Relaxed structures from a DFT study of a Ga vacancy near the interface of pseudomorphic Al0.5Ga0.5N on GaN(0001)

They can include metastable forms and reference structures, such as a clean host or a free molecule. Learned potentials proposed many of the starting structures, and made any amorphous part.

A periodic cell (Al80Ga239N320, charge +2, net moment 1 μB), relaxed in HSE06:
639
Lattice="12.7344 11.0283 0 -12.7344 11.0283 0 0 0 25.6158" pbc="T T T"
N 0.018 7.344 0.647
N 0.01 1.841 0.721
N -4.772 4.591 0.679
N -1.582 4.596 0.715
N 1.599 4.604 0.651
N 4.786 4.597 0.72
N -6.362 7.348 0.68
N 6.374 7.347 0.683
N -3.171 7.35 0.718
N 3.196 7.351 0.7
N -11.134 10.109 0.727
N -7.955 10.106 0.682
N -4.765 10.107 0.725
N -1.581 10.102 0.676
N 1.61 10.101 0.705
N 4.776 10.101 0.669
N 7.969 10.109 0.736
N 11.148 10.107 0.685
N -9.546 12.865 0.681
N -6.358 12.864 0.729
N -3.176 12.859 0.683
N 0.012 12.859 0.725
N 3.188 12.86 0.683
N 6.375 12.863 0.731
N 9.555 12.864 0.681
N -4.767 15.618 0.69
N -1.581 15.619 0.73
N 1.597 15.617 0.683
N 4.783 15.62 0.727
N -3.172 18.38 0.736
N 0.006 18.376 0.684
N 3.192 18.378 0.727
Ga -3.18 3.674 1.334
Ga 0.016 3.683 1.337
Ga 3.183 3.675 1.326
Ga -4.772 6.428 1.333
Ga -1.573 6.435 1.335
Ga 1.598 6.429 1.328
Ga 4.788 6.433 1.349
Ga -6.366 9.185 1.336
Ga -3.171 9.189 1.347
Ga 0.008 9.178 1.323
Ga 3.198 9.185 1.349
Ga 6.369 9.184 1.339
Ga -11.132 11.949 1.349
Ga -7.959 11.942 1.338
Ga -1.589 11.938 1.339
Ga 1.605 11.941 1.349
Ga 4.776 11.938 1.339
Ga 11.146 11.946 1.336
Ga -3.179 14.695 1.343
Ga 3.185 14.699 1.341
Ga -4.77 17.454 1.345
Ga 1.594 17.455 1.339
Ga 0.003 20.213 1.339
Ga -9.54 9.191 1.351
Ga 9.567 9.192 1.36
Ga -4.763 11.946 1.352
Ga 7.973 11.951 1.358
Ga -6.355 14.703 1.353
Ga 0.014 14.702 1.354
Ga 6.379 14.706 1.353
Ga -1.576 17.46 1.357
Ga 4.787 17.462 1.351
N -3.18 3.675 3.292
N 0.009 3.679 3.293
N 3.184 3.677 3.287
N -4.772 6.431 3.292
N -1.581 6.436 3.292
N 1.597 6.433 3.286
N 4.779 6.435 3.302
N -9.546 9.19 3.304
N -6.365 9.188 3.295
N -3.176 9.19 3.3
N 0.006 9.186 3.284
N 3.19 9.187 3.3
N 6.367 9.188 3.297
N 9.556 9.19 3.311
N -11.137 11.948 3.302
N -7.958 11.946 3.296
N -4.77 11.947 3.305
N -1.589 11.943 3.296
N 1.598 11.942 3.302
N 4.777 11.941 3.297
N 7.964 11.947 3.309
N 11.145 11.946 3.295
N -6.363 14.705 3.305
N -3.181 14.701 3.3
N 0.006 14.701 3.307
N 3.185 14.698 3.299
N 6.372 14.703 3.305
N -4.775 17.46 3.302
N -1.586 17.459 3.309
N 1.594 17.457 3.297
N 4.781 17.46 3.304
N 0.002 20.216 3.298
Ga 0.004 1.839 3.928
Ga -4.77 4.595 3.933
Ga -1.587 4.595 3.924
Ga 1.597 4.596 3.932
Ga 4.776 4.594 3.932
Ga -3.179 7.35 3.926
Ga 3.187 7.35 3.936
Ga -6.362 7.352 3.933
Ga 0.007 7.351 3.932
Ga 6.371 7.351 3.941
Ga -11.14 10.108 3.932
Ga -7.955 10.109 3.935
Ga -4.773 10.107 3.931
Ga -1.585 10.105 3.932
Ga 1.595 10.104 3.933
Ga 4.779 10.107 3.941
Ga 7.961 10.107 3.937
Ga 11.148 10.11 3.938
Ga -9.547 12.868 3.931
Ga -6.366 12.864 3.933
Ga -3.179 12.864 3.938
Ga 0.004 12.862 3.934
Ga 3.188 12.863 3.939
Ga 6.369 12.864 3.936
Ga 9.557 12.868 3.935
Ga -4.772 15.622 3.939
Ga -1.589 15.62 3.937
Ga 1.596 15.622 3.938
Ga 4.778 15.622 3.933
Ga -3.18 18.378 3.937
Ga 0.005 18.38 3.938
Ga 3.186 18.379 3.932
N 0 1.839 5.887
N -4.776 4.595 5.89
N -1.591 4.596 5.884
N 1.593 4.598 5.89
N 4.774 4.597 5.892
N -6.367 7.353 5.89
N -3.183 7.352 5.885
N 0.003 7.353 5.892
N 3.183 7.353 5.896
N 6.365 7.353 5.9
N -11.143 10.11 5.891
N -7.959 10.111 5.892
N -4.776 10.11 5.89
N -1.589 10.108 5.891
N 1.593 10.107 5.895
N 4.774 10.107 5.9
N 7.956 10.107 5.897
N 11.142 10.11 5.895
N -9.551 12.869 5.889
N -6.368 12.867 5.892
N -3.184 12.866 5.895
N 0.001 12.864 5.894
N 3.184 12.863 5.899
N 6.364 12.864 5.895
N 9.551 12.866 5.892
N -4.776 15.624 5.896
N -1.593 15.622 5.895
N 1.592 15.623 5.895
N 4.774 15.622 5.892
N -3.185 18.38 5.896
N 0 18.38 5.895
N 3.183 18.38 5.891
Ga -3.183 3.677 6.52
Ga -0.001 3.677 6.52
Ga 3.183 3.676 6.523
Ga -4.776 6.434 6.52
Ga -1.594 6.432 6.518
Ga 1.593 6.433 6.528
Ga 4.773 6.433 6.531
Ga -9.552 9.191 6.523
Ga -6.368 9.191 6.523
Ga -3.186 9.189 6.52
Ga 0.001 9.19 6.527
Ga 3.182 9.189 6.533
Ga 6.365 9.19 6.534
Ga 9.55 9.19 6.527
Ga -11.143 11.948 6.522
Ga -7.96 11.949 6.524
Ga -4.778 11.947 6.525
Ga -1.593 11.947 6.523
Ga 1.59 11.944 6.53
Ga 4.775 11.945 6.532
Ga 7.959 11.947 6.525
Ga 11.144 11.948 6.523
Ga -6.369 14.704 6.526
Ga -3.185 14.705 6.528
Ga -0.001 14.704 6.525
Ga 3.183 14.705 6.524
Ga 6.366 14.705 6.523
Ga -4.776 17.461 6.528
Ga -1.592 17.461 6.527
Ga 1.592 17.462 6.525
Ga 4.774 17.462 6.523
Ga 0.001 20.219 6.525
N -3.188 3.677 8.479
N -0.004 3.677 8.481
N 3.18 3.677 8.482
N -4.78 6.435 8.479
N -1.598 6.434 8.479
N 1.591 6.436 8.492
N 4.767 6.436 8.498
N -9.555 9.192 8.484
N -6.372 9.192 8.481
N -3.19 9.192 8.481
N -0.002 9.194 8.491
N 3.179 9.191 8.503
N 6.359 9.193 8.498
N 9.546 9.19 8.489
N -11.146 11.949 8.483
N 1.587 11.944 8.497
N 4.771 11.942 8.497
N 7.956 11.947 8.487
N 11.139 11.948 8.481
N -7.963 11.951 8.484
N -4.782 11.95 8.486
N -1.599 11.95 8.482
N -6.373 14.707 8.488
N -3.191 14.708 8.488
N -0.005 14.706 8.487
N 3.179 14.705 8.484
N 6.362 14.705 8.484
N -4.781 17.462 8.488
N -1.597 17.463 8.489
N 1.588 17.463 8.483
N 4.77 17.463 8.484
N -0.003 20.22 8.483
Ga -0.004 1.838 9.113
Ga -4.778 4.598 9.11
Ga -1.598 4.594 9.111
Ga 1.589 4.591 9.111
Ga 4.769 4.592 9.119
Ga -6.371 7.355 9.11
Ga -3.192 7.353 9.11
Ga -0.008 7.351 9.108
Ga 3.177 7.354 9.132
Ga 6.365 7.351 9.118
Ga -11.147 10.111 9.115
Ga -7.963 10.113 9.113
Ga -4.784 10.111 9.114
Ga -1.601 10.113 9.108
Ga 1.587 10.108 9.13
Ga 4.769 10.108 9.133
Ga 7.956 10.111 9.118
Ga 11.141 10.111 9.113
Ga -9.554 12.868 9.116
Ga -6.375 12.869 9.12
Ga -3.191 12.87 9.114
Ga -0.011 12.869 9.113
Ga 3.18 12.872 9.112
Ga 6.365 12.869 9.114
Ga 9.55 12.869 9.111
Ga -4.782 15.625 9.121
Ga -1.6 15.625 9.118
Ga 1.588 15.627 9.113
Ga 4.771 15.626 9.114
Ga -3.19 18.38 9.12
Ga -0.003 18.383 9.114
Ga 3.178 18.383 9.115
N -0.009 1.837 11.075
N -4.78 4.599 11.069
N -1.602 4.594 11.072
N 1.587 4.592 11.071
N 4.763 4.595 11.082
N -6.374 7.357 11.069
N -3.198 7.355 11.072
N -0.013 7.353 11.067
N 3.172 7.36 11.116
N 6.362 7.353 11.081
N -11.152 10.111 11.077
N -7.966 10.116 11.072
N -4.79 10.115 11.076
N -1.605 10.117 11.068
N 1.587 10.106 11.116
N 4.763 10.106 11.119
N 7.951 10.11 11.084
N 11.139 10.112 11.072
N -9.556 12.873 11.076
N -6.38 12.873 11.085
N -3.194 12.873 11.076
N -0.016 12.871 11.077
N 3.179 12.874 11.075
N 6.361 12.868 11.079
N 9.547 12.869 11.071
N -4.787 15.629 11.085
N -1.606 15.626 11.082
N 1.585 15.628 11.074
N 4.766 15.625 11.078
N -3.197 18.38 11.086
N -0.006 18.384 11.074
N 3.173 18.382 11.077
Ga -3.194 3.676 11.709
Ga -0.01 3.674 11.698
Ga 3.175 3.676 11.722
Ga -4.789 6.435 11.708
Ga -1.608 6.431 11.695
Ga 1.565 6.421 11.7
Ga 4.778 6.426 11.702
Ga -9.556 9.195 11.701
Ga -6.381 9.193 11.711
Ga -3.2 9.194 11.696
Ga -0.032 9.184 11.695
Ga 3.175 9.19 11.739
Ga 6.373 9.182 11.715
Ga 9.552 9.193 11.701
Ga -7.971 11.949 11.717
Ga 11.135 11.947 11.71
Ga -11.147 11.951 11.702
Ga -4.787 11.953 11.704
Ga -1.61 11.952 11.709
Ga 1.581 11.969 11.688
Ga 4.769 11.963 11.705
Ga 7.958 11.952 11.7
Ga -6.379 14.709 11.716
Ga -3.198 14.708 11.717
Ga -0.009 14.714 11.699
Ga 3.174 14.714 11.71
Ga 6.364 14.713 11.698
Ga -4.785 17.461 11.726
Ga -1.597 17.467 11.703
Ga 1.582 17.466 11.712
Ga 4.769 17.468 11.699
Ga -0.007 20.22 11.712
N -1.582 6.45 13.649
N -3.225 3.66 13.679
N 0.014 3.69 13.653
N 3.15 3.67 13.698
N -4.821 6.419 13.677
N 1.527 6.4 13.667
N 4.804 6.445 13.664
N -9.529 9.212 13.657
N -6.413 9.177 13.68
N -3.179 9.213 13.653
N -0.071 9.172 13.668
N 6.347 9.166 13.694
N 9.58 9.208 13.661
N -7.999 11.937 13.688
N -1.639 11.939 13.683
N 4.742 11.949 13.68
N 11.104 11.929 13.679
N -11.118 11.97 13.659
N -4.762 11.975 13.663
N 1.604 11.994 13.651
N 7.983 11.968 13.661
N -6.357 14.734 13.682
N -3.23 14.696 13.689
N 0.017 14.734 13.659
N 3.144 14.693 13.683
N 6.389 14.729 13.657
N 1.552 17.448 13.682
N -4.825 17.451 13.706
N -1.573 17.485 13.662
N 4.795 17.483 13.656
N -0.035 20.204 13.681
N 3.196 9.209 13.829
Ga 3.158 7.246 14.239
Ga 1.489 10.162 14.207
Al 4.834 10.15 14.22
Ga -0.007 1.837 14.274
Al -4.783 4.602 14.258
Ga -1.602 4.597 14.273
Al 1.567 4.578 14.269
Ga 4.766 4.603 14.318
Al -0.031 7.344 14.256
Al 6.348 7.346 14.293
Al -6.381 7.357 14.258
Ga -3.201 7.356 14.268
Ga -11.146 10.115 14.274
Al -7.973 10.115 14.262
Ga -4.797 10.118 14.272
Al -1.634 10.117 14.253
Ga 7.977 10.117 14.272
Al 11.142 10.111 14.259
Al -9.562 12.87 14.268
Ga -6.382 12.876 14.286
Al -3.205 12.875 14.262
Ga -0.027 12.891 14.27
Al 3.175 12.881 14.256
Ga 6.376 12.886 14.271
Al 9.548 12.87 14.259
Al -4.792 15.627 14.276
Ga -1.605 15.634 14.275
Al 1.581 15.632 14.259
Ga 4.77 15.634 14.271
Ga -3.19 18.385 14.278
Al -0.009 18.385 14.261
Ga 3.177 18.388 14.272
N -0.064 7.344 16.14
Al 3.155 9.19 16.121
N 0.019 1.851 16.23
N -4.818 4.579 16.156
N -1.576 4.616 16.231
N 1.542 4.572 16.151
N -6.415 7.339 16.156
N 6.285 7.335 16.218
N -3.178 7.377 16.226
N 3.165 7.361 16.227
N -11.119 10.129 16.233
N -8.003 10.1 16.16
N -4.77 10.142 16.232
N -1.651 10.101 16.152
N 1.578 10.142 16.213
N 4.76 10.103 16.153
N 7.989 10.129 16.237
N 11.108 10.089 16.157
N 3.143 12.843 16.161
N 9.514 12.85 16.157
N -9.592 12.859 16.166
N -6.36 12.912 16.25
N -3.233 12.858 16.162
N 0.016 12.887 16.235
N 6.388 12.883 16.238
N -4.828 15.615 16.176
N -1.577 15.643 16.237
N 1.551 15.605 16.159
N 4.794 15.64 16.233
N -3.172 18.397 16.242
N -0.042 18.362 16.16
N 3.203 18.4 16.233
N 4.775 4.678 16.309
Ga -3.2 3.675 16.799
Al -0.009 3.676 16.8
Ga 3.146 3.681 16.815
Ga -4.802 6.433 16.797
Al -1.613 6.439 16.796
Al -9.553 9.197 16.797
Ga -6.394 9.19 16.8
Al -3.212 9.197 16.786
Ga -0.051 9.172 16.765
Ga 6.377 9.19 16.793
Al 9.565 9.193 16.794
Ga -7.983 11.95 16.808
Ga -1.624 11.95 16.792
Ga 11.131 11.941 16.8
Al -11.146 11.953 16.798
Al -4.794 11.966 16.799
Al 1.582 11.96 16.772
Ga 4.761 11.955 16.785
Al 7.968 11.958 16.791
Al -6.39 14.737 16.825
Ga -3.208 14.707 16.806
Al -0.007 14.717 16.789
Ga 3.167 14.709 16.797
Al 6.366 14.716 16.79
Ga -4.797 17.458 16.813
Al -1.594 17.467 16.796
Ga 1.576 17.461 16.799
Al 4.769 17.469 16.795
Ga -0.009 20.215 16.8
Ga 1.527 6.417 16.878
Al 4.696 6.505 16.889
N -0.001 3.647 18.69
N 1.382 6.319 18.733
N -1.625 6.462 18.688
N -9.519 9.207 18.692
N -3.193 9.214 18.683
N -0.09 9.168 18.732
N 9.608 9.199 18.691
N -11.113 11.959 18.693
N -4.762 11.986 18.695
N 1.624 11.953 18.68
N 7.996 11.971 18.692
N 0.029 14.729 18.688
N 6.391 14.725 18.688
N -6.377 14.779 18.721
N -1.559 17.478 18.693
N 4.797 17.476 18.691
N -3.228 3.657 18.758
N 3.133 3.657 18.772
N -4.836 6.414 18.757
N -6.415 9.173 18.76
N 6.402 9.18 18.758
N -7.999 11.935 18.767
N -1.637 11.932 18.759
N 4.738 11.895 18.755
N 11.101 11.912 18.76
N -3.23 14.694 18.767
N 3.149 14.665 18.76
N -4.82 17.45 18.774
N 1.56 17.435 18.76
N -0.025 20.192 18.761
N 4.678 6.618 18.943
Ga -0.001 1.824 19.332
Al -4.783 4.599 19.328
Ga -1.587 4.603 19.314
Al 1.543 4.597 19.297
Al -0.026 7.302 19.297
Al -6.389 7.35 19.33
Ga -3.213 7.356 19.329
Ga -11.131 10.111 19.333
Al -7.974 10.109 19.333
Ga -4.801 10.125 19.331
Al -1.676 10.107 19.322
Ga 8.054 10.136 19.341
Al 11.158 10.1 19.334
Al -9.569 12.86 19.335
Ga -6.382 12.889 19.338
Al -3.21 12.872 19.333
Ga -0.037 12.912 19.332
Al 3.182 12.858 19.34
Ga 6.409 12.905 19.335
Al 9.559 12.872 19.33
Al -4.794 15.626 19.349
Ga -1.595 15.634 19.336
Al 1.588 15.62 19.331
Ga 4.776 15.633 19.333
Ga -3.161 18.381 19.34
Al 0 18.374 19.332
Ga 3.187 18.387 19.333
Ga 4.712 4.601 19.397
Al 6.423 7.39 19.395
Al 5.069 10.215 19.443
Ga 1.26 10.26 19.419
N 3.822 7.586 19.619
N 3.476 7.374 20.988
N 1.569 4.546 21.203
N -4.807 4.575 21.22
N -6.402 7.33 21.223
N -0.027 7.336 21.2
N -7.992 10.086 21.225
N -1.619 10.084 21.212
N 4.792 10.109 21.234
N 11.121 10.085 21.225
N -9.581 12.837 21.227
N -3.211 12.84 21.224
N 3.161 12.838 21.222
N 9.524 12.847 21.222
N -4.796 15.598 21.238
N 1.563 15.595 21.221
N -0.022 18.354 21.224
N 0.034 1.845 21.295
N -1.555 4.612 21.281
N 4.827 4.581 21.328
N 6.415 7.338 21.26
N -3.154 7.371 21.29
N -11.106 10.121 21.294
N -4.743 10.125 21.29
N 1.65 10.103 21.254
N 8.015 10.131 21.296
N -6.33 12.876 21.296
N 0.044 12.868 21.284
N 6.408 12.885 21.289
N -1.551 15.632 21.294
N 4.809 15.636 21.291
N -3.123 18.396 21.297
N 3.218 18.393 21.293
Ga 1.588 6.392 21.72
Al 3.248 9.188 21.792
Ga 3.174 3.649 21.873
Ga -3.186 3.674 21.859
Al 0.005 3.669 21.853
Ga -4.786 6.428 21.864
Al -1.588 6.427 21.851
Al 4.899 6.385 21.863
Al -9.541 9.189 21.867
Ga -6.378 9.181 21.866
Al -3.184 9.188 21.864
Ga -0.031 9.151 21.874
Ga 6.423 9.173 21.913
Al 9.586 9.189 21.878
Al -11.134 11.942 21.867
Ga -7.966 11.934 21.868
Al -4.766 11.943 21.868
Ga -1.602 11.935 21.868
Ga 11.142 11.938 21.867
Al 1.616 11.965 21.879
Ga 4.781 11.979 21.894
Al 7.984 11.958 21.875
Al -6.337 14.682 21.882
Ga -3.18 14.689 21.873
Al 0.015 14.705 21.87
Ga 3.179 14.707 21.868
Al 6.381 14.717 21.869
Ga -4.723 17.439 21.893
Al -1.562 17.458 21.872
Ga 1.591 17.453 21.867
Al 4.784 17.465 21.867
Ga 0.003 20.208 21.868
N 0.045 3.699 23.747
N 1.605 6.427 23.711
N -1.541 6.453 23.743
N 4.831 6.454 23.736
N 3.239 9.186 23.681
N -3.209 3.656 23.816
N 3.163 3.65 23.821
N -4.8 6.411 23.819
N -9.508 9.206 23.761
N -6.393 9.167 23.821
N -3.137 9.209 23.754
N -0.019 9.171 23.807
N 6.353 9.17 23.838
N 9.598 9.207 23.767
N -7.984 11.924 23.823
N -1.614 11.921 23.818
N 4.751 11.923 23.827
N 11.116 11.926 23.823
N -11.1 11.964 23.76
N -4.73 11.963 23.76
N 1.642 11.953 23.754
N 8.003 11.967 23.763
N -6.315 14.719 23.77
N -3.204 14.677 23.826
N 0.047 14.713 23.759
N 3.158 14.676 23.82
N 6.409 14.72 23.759
N -4.787 17.435 23.839
N 1.567 17.434 23.822
N -1.543 17.474 23.764
N 4.818 17.476 23.759
N -0.025 20.194 23.824
Ga 0.016 1.842 24.388
Al -4.77 4.592 24.399
Ga -1.576 4.597 24.382
Al 1.604 4.598 24.364
Ga 4.793 4.587 24.389
Al -6.363 7.347 24.4
Al 0.022 7.34 24.361
Ga 3.208 7.344 24.371
Al 6.386 7.343 24.41
Ga -3.166 7.352 24.385
Ga -11.129 10.109 24.394
Al -7.956 10.103 24.401
Ga -4.764 10.107 24.392
Al -1.59 10.103 24.4
Ga 1.618 10.096 24.375
Al 4.782 10.098 24.392
Ga 7.989 10.118 24.41
Al 11.153 10.107 24.405
Al -9.547 12.857 24.402
Ga -6.353 12.86 24.398
Al -3.18 12.857 24.404
Ga 0.012 12.862 24.396
Al 3.189 12.863 24.41
Ga 6.388 12.871 24.404
Al 9.56 12.866 24.402
Al -4.763 15.612 24.414
Ga -1.575 15.62 24.398
Al 1.597 15.617 24.404
Ga 4.789 15.625 24.395
Ga -3.157 18.381 24.408
Al 0.008 18.374 24.405
Ga 3.197 18.38 24.394
